Relaxed point defects in AlTaO4 (Pbcn)

Each is one defect in a periodic cell, named by the atoms that it adds and removes. Nearby atoms may have rearranged, and its site needn't be the most stable one. Unless it was free, the lattice is the bulk crystal's, which may come from another functional.

One interstitial Ga atom (Al16GaO64Ta16, charge +3), loosely relaxed in r2SCAN:
97
Lattice="0 0 -9.5181 8.9454 0 -4.7591 0 -11.2861 0" pbc="T T T"
Al 6.72 -4.912 -13.091
Ta 6.72 -1.898 -13.09
O 7.952 -9.188 -12.383
O 7.765 -6.304 -12.272
O 7.734 -3.533 -12.296
O 7.91 -0.626 -12.268
O 5.511 -10.649 -11.512
O 5.696 -7.738 -11.508
O 5.682 -5.004 -11.538
O 5.501 -2.107 -11.496
Ta 6.714 -9.285 -10.956
Ta 4.457 -3.747 -10.768
Ta 2.247 -9.35 -10.711
Al 2.247 -6.355 -10.712
Al 6.731 -6.348 -10.714
Al 4.489 -0.741 -10.693
Al 8.935 -0.75 -10.722
O 3.404 -10.664 -9.905
O 7.898 -10.569 -9.863
O 3.281 -7.754 -9.905
O 7.719 -7.789 -9.919
O 3.298 -4.994 -9.887
O 7.766 -5.014 -9.881
O 3.504 -2.116 -9.883
O 7.936 -2.106 -9.914
O 1.233 -6.262 -9.165
O 5.687 -6.313 -9.165
O 1.057 -0.663 -9.163
O 5.501 -9.26 -9.111
O 1.029 -9.16 -9.133
O 5.705 -3.577 -9.133
O 1.248 -3.536 -9.123
O 5.547 -0.615 -9.08
Al 0.052 -10.584 -8.359
Al 4.219 -10.552 -8.316
Ga 6.721 -10.519 -8.333
Ta 0.096 -7.49 -8.305
Ta 4.487 -7.518 -8.315
Al 6.72 -4.984 -8.332
Al 2.29 -4.897 -8.324
Ta 6.721 -2.134 -8.331
Ta 2.24 -1.916 -8.321
O 7.943 -9.262 -7.555
O 7.894 -0.616 -7.584
O 3.414 -9.139 -7.537
O 3.299 -6.287 -7.499
O 7.753 -6.313 -7.498
O 7.735 -3.577 -7.53
O 3.269 -3.525 -7.518
O 3.409 -0.637 -7.457
O 1.027 -10.628 -6.77
O 5.543 -10.569 -6.803
O 1.214 -5.01 -6.791
O 5.675 -5.014 -6.784
O 1.011 -2.118 -6.76
O 5.503 -2.106 -6.752
O 5.722 -7.79 -6.746
O 1.225 -7.746 -6.742
Ta 2.246 -9.414 -5.953
Al 2.247 -6.359 -5.953
Ta 0.015 -3.757 -5.975
Al 6.709 -6.35 -5.95
Ta 4.48 -3.759 -5.929
Al 4.504 -0.749 -5.94
Ta 6.729 -9.286 -5.711
O 7.93 -10.649 -5.153
O 3.269 -7.746 -5.164
O 7.745 -7.738 -5.156
O 7.938 -2.108 -5.168
O 3.468 -10.627 -5.135
O 3.28 -5.01 -5.114
O 7.758 -5.004 -5.126
O 3.485 -2.118 -5.145
O 1.082 -9.139 -4.369
O 1.194 -6.287 -4.406
O 5.675 -6.304 -4.393
O 1.225 -3.525 -4.387
O 5.706 -3.532 -4.369
O 1.086 -0.638 -4.449
O 5.531 -0.626 -4.396
O 5.489 -9.188 -4.282
Al 0.275 -10.549 -3.59
Ta 0.007 -7.518 -3.591
Ta 4.397 -7.489 -3.601
Al 2.204 -4.896 -3.582
Ta 2.253 -1.914 -3.583
Al 4.444 -10.582 -3.546
O 3.467 -9.159 -2.772
O 3.245 -3.536 -2.783
O 3.261 -6.262 -2.74
O 3.438 -0.661 -2.743
O 1.091 -10.666 -2.001
O 1.214 -7.755 -2
O 1.195 -4.993 -2.019
O 0.991 -2.115 -2.021
Al 0.005 -0.743 -1.21
Ta 0.037 -3.747 -1.136

One interstitial Ga atom (Al16GaO64Ta16, charge +1), loosely relaxed in r2SCAN:
97
Lattice="0 0 -9.5181 8.9454 0 -4.7591 0 -11.2861 0" pbc="T T T"
Al 8.843 -10.581 -13.08
Ta 8.889 -7.506 -13.066
O 7.874 -9.172 -12.307
O 7.698 -6.259 -12.276
O 7.694 -3.505 -12.274
O 7.843 -0.642 -12.248
O 5.421 -10.591 -11.565
O 5.612 -4.995 -11.566
O 5.601 -7.725 -11.529
O 5.455 -2.102 -11.521
Ta 6.7 -9.438 -10.695
Al 6.649 -6.329 -10.731
Ta 8.908 -3.753 -10.705
Ta 4.458 -3.7 -10.71
Al 8.902 -0.778 -10.715
Al 4.471 -0.733 -10.728
Al 2.267 -6.351 -10.603
Ta 2.195 -9.467 -10.508
O 7.537 -7.769 -10.064
O 3.463 -10.682 -9.85
O 7.891 -10.67 -9.892
O 3.277 -7.78 -9.859
O 3.275 -4.988 -9.879
O 7.711 -5 -9.897
O 3.447 -2.099 -9.911
O 7.907 -2.129 -9.912
O 5.63 -6.257 -9.174
O 1.211 -3.508 -9.156
O 1.013 -0.619 -9.167
O 5.529 -0.636 -9.182
O 5.492 -9.171 -9.126
O 1.18 -6.273 -9.107
O 5.677 -3.518 -9.136
O 0.98 -9.209 -9.032
Al 4.536 -10.58 -8.338
Al 8.915 -10.598 -8.328
Ga 8.2 -7.589 -8.345
Ta 4.488 -7.506 -8.331
Al 2.219 -4.859 -8.339
Al 6.678 -4.873 -8.321
Ta 2.204 -1.881 -8.33
Ta 6.696 -1.899 -8.32
O 7.77 -9.32 -7.552
O 3.486 -9.199 -7.599
O 3.27 -6.266 -7.522
O 7.62 -6.144 -7.461
O 3.223 -3.498 -7.54
O 7.702 -3.494 -7.527
O 7.9 -0.662 -7.497
O 3.411 -0.622 -7.513
O 0.976 -10.715 -6.816
O 5.485 -10.651 -6.757
O 1.206 -7.774 -6.757
O 1.18 -4.971 -6.81
O 5.607 -4.951 -6.774
O 0.982 -2.114 -6.771
O 5.466 -2.076 -6.755
O 5.665 -7.75 -6.723
Ta 2.237 -9.488 -6.169
Ta 6.707 -9.4 -5.975
Al 2.228 -6.307 -6.031
Al 6.701 -6.322 -5.961
Ta 8.944 -3.767 -5.981
Ta 4.444 -3.702 -5.959
Al 4.445 -0.719 -5.95
Al 8.925 -0.748 -5.947
O 3.407 -10.632 -5.163
O 3.135 -7.781 -5.158
O 7.865 -10.651 -5.118
O 7.692 -7.755 -5.141
O 3.303 -4.98 -5.133
O 7.735 -4.965 -5.1
O 3.431 -2.079 -5.149
O 7.911 -2.106 -5.147
O 1.13 -9.427 -4.471
O 1.27 -6.159 -4.479
O 5.668 -6.228 -4.418
O 1.205 -3.504 -4.378
O 5.674 -3.502 -4.372
O 0.993 -0.687 -4.4
O 5.465 -0.613 -4.385
O 5.387 -9.153 -4.345
Al 4.36 -10.551 -3.57
Ta 1.715 -7.812 -3.592
Ta 4.641 -7.54 -3.594
Al 2.228 -4.846 -3.593
Al 6.702 -4.842 -3.569
Ta 2.207 -1.889 -3.573
Ta 6.672 -1.88 -3.617
O 3.271 -9.144 -2.785
O 3.174 -6.39 -2.778
O 3.235 -3.53 -2.775
O 3.382 -0.625 -2.733
O 1.005 -10.602 -1.996
O 1.211 -5.018 -2.007
O 0.996 -2.109 -1.985
O 1.277 -7.785 -1.724

One interstitial Ga atom (Al16GaO64Ta16, charge +2, atomic moments summing to 0.8 μB), loosely relaxed in r2SCAN:
97
Lattice="0 0 -9.5181 8.9454 0 -4.7591 0 -11.2861 0" pbc="T T T"
Al 6.72 -4.91 -13.09
Ta 6.72 -1.892 -13.092
O 7.955 -9.193 -12.392
O 7.764 -6.28 -12.266
O 7.732 -3.527 -12.296
O 7.911 -0.629 -12.266
O 5.507 -10.652 -11.518
O 5.7 -7.728 -11.511
O 5.684 -4.998 -11.537
O 5.503 -2.107 -11.492
Ta 6.709 -9.281 -10.949
Ta 4.46 -3.749 -10.764
Ta 2.245 -9.346 -10.71
Al 6.733 -6.347 -10.716
Al 4.491 -0.736 -10.698
Al 8.938 -0.743 -10.723
O 3.405 -10.669 -9.904
O 7.904 -10.576 -9.855
O 3.282 -7.753 -9.909
O 7.725 -7.781 -9.92
O 3.299 -4.991 -9.887
O 7.763 -5.005 -9.877
O 3.502 -2.111 -9.886
O 7.938 -2.104 -9.913
O 1.237 -6.257 -9.166
O 5.688 -6.311 -9.166
O 1.055 -0.666 -9.161
O 5.503 -9.264 -9.108
O 1.037 -9.168 -9.132
O 5.7 -3.578 -9.131
O 1.249 -3.537 -9.121
O 5.547 -0.621 -9.087
Al 0.051 -10.579 -8.357
Al 4.221 -10.557 -8.316
Ga 6.72 -10.522 -8.328
Ta 0.077 -7.494 -8.314
Ta 4.489 -7.525 -8.313
Al 6.719 -4.987 -8.33
Al 2.286 -4.905 -8.325
Ta 6.72 -2.131 -8.333
Ta 2.239 -1.919 -8.327
O 7.942 -9.262 -7.564
O 3.415 -9.142 -7.551
O 7.895 -0.618 -7.58
O 3.302 -6.283 -7.499
O 7.753 -6.31 -7.496
O 7.734 -3.574 -7.529
O 3.269 -3.529 -7.521
O 3.407 -0.644 -7.461
O 1.025 -10.628 -6.767
O 5.527 -10.583 -6.814
O 1.217 -5.007 -6.788
O 5.678 -5.011 -6.783
O 1.01 -2.119 -6.756
O 5.5 -2.109 -6.75
O 5.72 -7.785 -6.746
O 1.234 -7.75 -6.742
Ta 2.247 -9.395 -5.954
Al 2.246 -6.365 -5.954
Ta 0.017 -3.757 -5.976
Al 6.71 -6.35 -5.945
Ta 4.48 -3.758 -5.93
Al 4.501 -0.743 -5.944
Ta 6.732 -9.283 -5.719
O 3.26 -7.748 -5.169
O 7.938 -2.108 -5.167
O 7.934 -10.653 -5.144
O 3.465 -10.627 -5.138
O 7.748 -7.724 -5.143
O 3.279 -5.008 -5.118
O 7.758 -4.997 -5.126
O 3.483 -2.119 -5.148
O 1.079 -9.143 -4.359
O 1.193 -6.284 -4.407
O 5.678 -6.287 -4.393
O 1.226 -3.531 -4.385
O 5.705 -3.53 -4.368
O 1.085 -0.644 -4.444
O 5.526 -0.632 -4.399
O 5.482 -9.197 -4.268
Al 0.273 -10.554 -3.589
Ta 0.006 -7.525 -3.593
Ta 4.418 -7.502 -3.603
Al 2.212 -4.907 -3.579
Ta 2.255 -1.92 -3.58
Al 4.442 -10.579 -3.549
O 3.459 -9.166 -2.773
O 3.244 -3.534 -2.783
O 3.26 -6.259 -2.741
O 3.439 -0.667 -2.745
O 1.092 -10.67 -2.001
O 1.215 -7.756 -1.997
O 1.198 -4.992 -2.019
O 0.99 -2.113 -2.018
Al 2.249 -6.357 -1.196
Al 0.002 -0.736 -1.208
Ta 0.035 -3.749 -1.139
